Relaxed structures from a DFT study of atomic N adsorbed on dried amorphous SiO2, with strained, exposed Si and 1.4 free OH per nm²

They can include metastable forms and reference structures, such as a clean host or a free molecule. Learned potentials proposed many of the starting structures, and made any amorphous part.

A slab (H8NO58Si29, net moment 1 μB), relaxed in r2SCAN+rVV10 with the first 34 atoms held:
96
Lattice="12.0481 0 0 -0.1842 12.0409 0 0 0 27" pbc="T T F"
H 6.495 8.504 5
H 1.397 2.37 5.221
H 5.891 4.253 5.189
H 11.44 11.547 5.236
O 0.269 11.591 5.618
O 0.771 2.226 5.933
O 8.161 3.645 6.092
H 10.633 4.226 6.212
Si 6.606 3.958 6.436
Si 6.571 8.685 6.449
Si 0.771 0.764 6.654
O 7.192 10.182 6.744
H 2.94 4.14 6.884
Si 9.444 3.98 7.027
O 5.941 2.668 7.147
O 7.549 7.546 7.092
O 5.076 8.57 7.086
O 2.237 0.405 7.21
O 6.488 5.182 7.481
O 9.145 0.083 7.704
O 11.695 0.874 7.784
O 9.067 5.368 7.81
O 3.884 10.753 7.875
O 9.703 2.679 7.951
Si 7.654 6.183 7.968
Si 7.948 10.878 8
Si 3.326 0.06 8.346
Si 10.2 1.178 8.301
Si 4.285 9.267 8.312
O 8.806 9.659 8.647
O 2.967 8.441 8.835
O 6.863 11.426 9.101
O 5.329 9.28 9.562
O 2.308 11.819 9.685
Si 2.947 4.278 8.357
O 2.995 5.875 8.499
Si 5.34 2.516 8.648
O 4.483 1.148 8.653
O 4.32 3.707 8.996
O 1.726 3.611 9.222
O 7.387 6.412 9.548
Si 2.856 7.029 9.592
O 6.549 2.657 9.728
O 10.401 1.055 9.877
Si 9.181 9.529 10.247
O 1.421 6.803 10.315
O 9.116 3.204 10.643
O 4.141 7.057 10.598
O 9.058 7.999 10.731
O 10.612 10.133 10.68
Si 7.077 11.566 10.681
Si 1.34 3.288 10.782
Si 7.666 2.507 10.879
O 11.779 3.092 10.911
Si 5.037 8.387 10.922
O 8.021 0.922 10.959
Si 10.411 2.243 10.972
Si 7.751 7.07 10.977
O 8.053 10.352 11.062
Si 2.057 0.272 11.18
O 2.092 1.913 11.249
O 6.468 7.924 11.493
O 0.349 11.873 11.53
O 1.742 4.601 11.689
O 5.786 11.689 11.652
Si 1.228 6.16 11.798
O 4.191 9.291 11.943
Si 11.388 10.691 12.001
O 8.104 6.012 12.146
O 2.869 11.613 12.263
O 10.189 1.484 12.364
O 7.181 2.92 12.353
O 11.778 6.167 12.426
O 0.276 9.474 12.523
O 2.011 7.268 12.719
Si 3.603 10.354 13.003
O 10.283 11.213 13.13
Si 9.323 0.373 13.231
O 7.716 11.509 13.332
Si 6.091 11.831 13.278
Si 1.271 8.556 13.429
Si 8.375 6.058 13.748
Si 7.372 2.349 13.875
O 2.487 9.546 13.904
O 4.884 10.907 13.879
O 6.149 1.259 13.984
Si 11.408 6.515 13.997
O 9.805 6.744 14.038
O 8.752 1.555 14.271
O 8.471 4.462 14.267
O 0.233 7.823 14.465
O 7.221 6.823 14.564
N 7.276 3.899 14.745
H 11.282 4.532 15.028
O 11.841 5.312 14.986
H 6.556 6.255 14.966

A slab (H8NO58Si29, net moment 1 μB), relaxed in r2SCAN+rVV10 with the first 34 atoms held:
96
Lattice="12.0481 0 0 -0.1842 12.0409 0 0 0 27" pbc="T T F"
H 6.495 8.504 5
H 1.397 2.37 5.221
H 5.891 4.253 5.189
H 11.44 11.547 5.236
O 0.269 11.591 5.618
O 0.771 2.226 5.933
O 8.161 3.645 6.092
H 10.633 4.226 6.212
Si 6.606 3.958 6.436
Si 6.571 8.685 6.449
Si 0.771 0.764 6.654
O 7.192 10.182 6.744
H 2.94 4.14 6.884
Si 9.444 3.98 7.027
O 5.941 2.668 7.147
O 7.549 7.546 7.092
O 5.076 8.57 7.086
O 2.237 0.405 7.21
O 6.488 5.182 7.481
O 9.145 0.083 7.704
O 11.695 0.874 7.784
O 9.067 5.368 7.81
O 3.884 10.753 7.875
O 9.703 2.679 7.951
Si 7.654 6.183 7.968
Si 7.948 10.878 8
Si 3.326 0.06 8.346
Si 10.2 1.178 8.301
Si 4.285 9.267 8.312
O 8.806 9.659 8.647
O 2.967 8.441 8.835
O 6.863 11.426 9.101
O 5.329 9.28 9.562
O 2.308 11.819 9.685
Si 2.946 4.276 8.357
O 2.992 5.874 8.498
Si 5.34 2.516 8.648
O 4.483 1.148 8.652
O 4.32 3.707 8.996
O 1.725 3.61 9.223
O 7.391 6.411 9.55
Si 2.859 7.029 9.59
O 6.549 2.655 9.727
O 10.399 1.056 9.877
Si 9.181 9.529 10.246
O 1.423 6.809 10.315
O 9.112 3.201 10.65
O 4.144 7.054 10.595
O 9.062 7.999 10.731
O 10.611 10.136 10.677
Si 7.075 11.563 10.681
Si 1.336 3.286 10.782
Si 7.662 2.503 10.881
O 11.777 3.09 10.91
Si 5.04 8.384 10.921
O 8.018 0.918 10.96
Si 10.408 2.241 10.976
Si 7.756 7.068 10.98
O 8.052 10.349 11.062
Si 2.057 0.272 11.18
O 2.092 1.913 11.25
O 6.47 7.92 11.494
O 0.35 11.873 11.532
O 1.741 4.602 11.688
O 5.784 11.68 11.652
Si 1.227 6.159 11.793
O 4.188 9.284 11.94
Si 11.386 10.693 11.999
O 8.116 6.016 12.152
O 2.871 11.611 12.262
O 10.188 1.473 12.362
O 7.165 2.912 12.352
O 11.777 6.173 12.419
O 0.276 9.471 12.514
O 2.01 7.261 12.726
Si 3.605 10.351 12.998
O 10.282 11.207 13.132
Si 9.32 0.369 13.232
O 7.715 11.497 13.333
Si 6.092 11.822 13.278
Si 1.272 8.561 13.422
Si 8.389 6.035 13.756
Si 7.362 2.344 13.875
O 2.488 9.546 13.901
O 4.885 10.897 13.879
O 6.141 1.249 13.984
Si 11.424 6.509 13.992
O 9.825 6.707 14.055
O 8.741 1.548 14.266
O 8.446 4.437 14.254
O 0.236 7.835 14.469
O 7.242 6.809 14.578
N 7.255 3.887 14.749
O 11.828 5.256 14.933
H 6.594 6.231 14.995
H 0.488 5.372 15.567

A slab (H8NO58Si29, net moment 1 μB), relaxed in r2SCAN+rVV10 with the first 34 atoms held:
96
Lattice="12.0481 0 0 -0.1842 12.0409 0 0 0 27" pbc="T T F"
H 6.495 8.504 5
H 1.397 2.37 5.221
H 5.891 4.253 5.189
H 11.44 11.547 5.236
O 0.269 11.591 5.618
O 0.771 2.226 5.933
O 8.161 3.645 6.092
H 10.633 4.226 6.212
Si 6.606 3.958 6.436
Si 6.571 8.685 6.449
Si 0.771 0.764 6.654
O 7.192 10.182 6.744
H 2.94 4.14 6.884
Si 9.444 3.98 7.027
O 5.941 2.668 7.147
O 7.549 7.546 7.092
O 5.076 8.57 7.086
O 2.237 0.405 7.21
O 6.488 5.182 7.481
O 9.145 0.083 7.704
O 11.695 0.874 7.784
O 9.067 5.368 7.81
O 3.884 10.753 7.875
O 9.703 2.679 7.951
Si 7.654 6.183 7.968
Si 7.948 10.878 8
Si 3.326 0.06 8.346
Si 10.2 1.178 8.301
Si 4.285 9.267 8.312
O 8.806 9.659 8.647
O 2.967 8.441 8.835
O 6.863 11.426 9.101
O 5.329 9.28 9.562
O 2.308 11.819 9.685
Si 2.945 4.279 8.358
O 2.995 5.876 8.505
Si 5.34 2.517 8.649
O 4.484 1.148 8.653
O 4.318 3.706 8.996
O 1.722 3.614 9.224
O 7.382 6.414 9.547
Si 2.853 7.031 9.595
O 6.546 2.668 9.733
O 10.415 1.057 9.875
O 1.418 6.809 10.318
Si 9.175 9.529 10.25
O 9.124 3.206 10.632
O 4.135 7.065 10.606
O 9.053 7.998 10.732
O 10.604 10.133 10.692
Si 7.077 11.572 10.68
Si 1.339 3.291 10.785
O 8.036 0.922 10.923
Si 7.677 2.503 10.869
O 11.781 3.092 10.923
Si 5.037 8.392 10.923
Si 10.413 2.242 10.973
Si 7.748 7.066 10.977
O 8.039 10.345 11.062
Si 2.057 0.275 11.179
O 2.094 1.916 11.249
O 6.461 7.914 11.501
O 0.351 11.872 11.531
O 1.743 4.606 11.691
O 5.791 11.722 11.656
Si 1.227 6.164 11.801
O 4.211 9.302 11.954
Si 11.394 10.688 12.006
O 8.093 6.006 12.147
O 2.872 11.618 12.262
O 10.178 1.476 12.36
O 7.212 2.9 12.353
O 11.779 6.178 12.429
O 0.287 9.472 12.522
O 2.021 7.268 12.722
Si 3.612 10.368 13.006
O 10.301 11.209 13.147
Si 9.341 0.365 13.247
O 7.725 11.517 13.318
Si 6.103 11.861 13.283
Si 1.281 8.557 13.433
Si 8.376 6.069 13.754
Si 7.435 2.356 13.878
O 2.5 9.549 13.904
O 4.89 10.938 13.88
O 6.191 1.285 14.006
Si 11.411 6.517 14.004
O 9.81 6.751 14.055
N 8.506 4.364 14.237
O 8.782 1.528 14.305
H 6.346 6.705 14.468
O 0.244 7.823 14.47
O 7.274 6.926 14.562
O 7.327 3.789 14.737
H 11.276 4.529 15.003
O 11.844 5.304 14.981

A slab (H8NO58Si29, net moment 1 μB), relaxed in r2SCAN+rVV10 with the first 34 atoms held:
96
Lattice="12.0481 0 0 -0.1842 12.0409 0 0 0 27" pbc="T T F"
H 6.495 8.504 5
H 1.397 2.37 5.221
H 5.891 4.253 5.189
H 11.44 11.547 5.236
O 0.269 11.591 5.618
O 0.771 2.226 5.933
O 8.161 3.645 6.092
H 10.633 4.226 6.212
Si 6.606 3.958 6.436
Si 6.571 8.685 6.449
Si 0.771 0.764 6.654
O 7.192 10.182 6.744
H 2.94 4.14 6.884
Si 9.444 3.98 7.027
O 5.941 2.668 7.147
O 7.549 7.546 7.092
O 5.076 8.57 7.086
O 2.237 0.405 7.21
O 6.488 5.182 7.481
O 9.145 0.083 7.704
O 11.695 0.874 7.784
O 9.067 5.368 7.81
O 3.884 10.753 7.875
O 9.703 2.679 7.951
Si 7.654 6.183 7.968
Si 7.948 10.878 8
Si 3.326 0.06 8.346
Si 10.2 1.178 8.301
Si 4.285 9.267 8.312
O 8.806 9.659 8.647
O 2.967 8.441 8.835
O 6.863 11.426 9.101
O 5.329 9.28 9.562
O 2.308 11.819 9.685
Si 2.976 4.292 8.353
O 3.053 5.886 8.507
O 4.483 1.144 8.65
Si 5.339 2.508 8.636
O 4.338 3.705 9.001
O 1.75 3.632 9.205
O 7.388 6.409 9.55
Si 2.86 7.035 9.597
O 6.583 2.634 9.664
O 10.435 1.065 9.874
O 1.408 6.793 10.278
Si 9.128 9.53 10.269
O 9.159 3.237 10.541
O 4.111 7.097 10.641
O 10.547 10.161 10.706
Si 7.067 11.608 10.683
Si 7.719 2.527 10.784
Si 1.371 3.315 10.764
O 9.021 8.001 10.774
O 8.077 0.941 10.922
Si 10.451 2.295 10.918
O 11.808 3.147 10.861
Si 5.042 8.407 10.945
Si 7.741 7.022 11.003
O 7.985 10.349 11.086
Si 2.033 0.289 11.166
O 2.093 1.927 11.23
O 6.458 7.885 11.522
O 0.313 11.914 11.498
O 5.775 11.832 11.642
O 1.772 4.622 11.676
Si 1.203 6.163 11.765
O 4.266 9.346 11.995
Si 11.338 10.758 12.002
O 8.082 5.92 12.137
O 7.227 3.021 12.218
O 10.21 1.607 12.341
O 2.821 11.614 12.252
O 11.74 6.117 12.358
O 0.212 9.553 12.565
O 1.937 7.307 12.683
Si 3.582 10.397 13.018
O 10.232 11.328 13.111
Si 9.311 0.523 13.206
O 7.678 11.704 13.344
Si 6.052 12.019 13.276
Si 1.191 8.572 13.421
Si 7.573 2.735 13.784
Si 8.268 5.762 13.759
O 2.452 9.546 13.881
O 4.846 11.072 13.869
N 6.149 1.614 14.023
Si 11.407 6.366 13.957
O 4.941 2.104 14.124
O 9.794 6.232 14.109
O 8.795 1.74 14.233
O 7.93 4.237 14.298
H 7.127 7.606 14.327
O 0.096 7.787 14.38
O 7.211 6.68 14.563
O 0.079 5.257 14.891
H 11.709 4.401 14.995
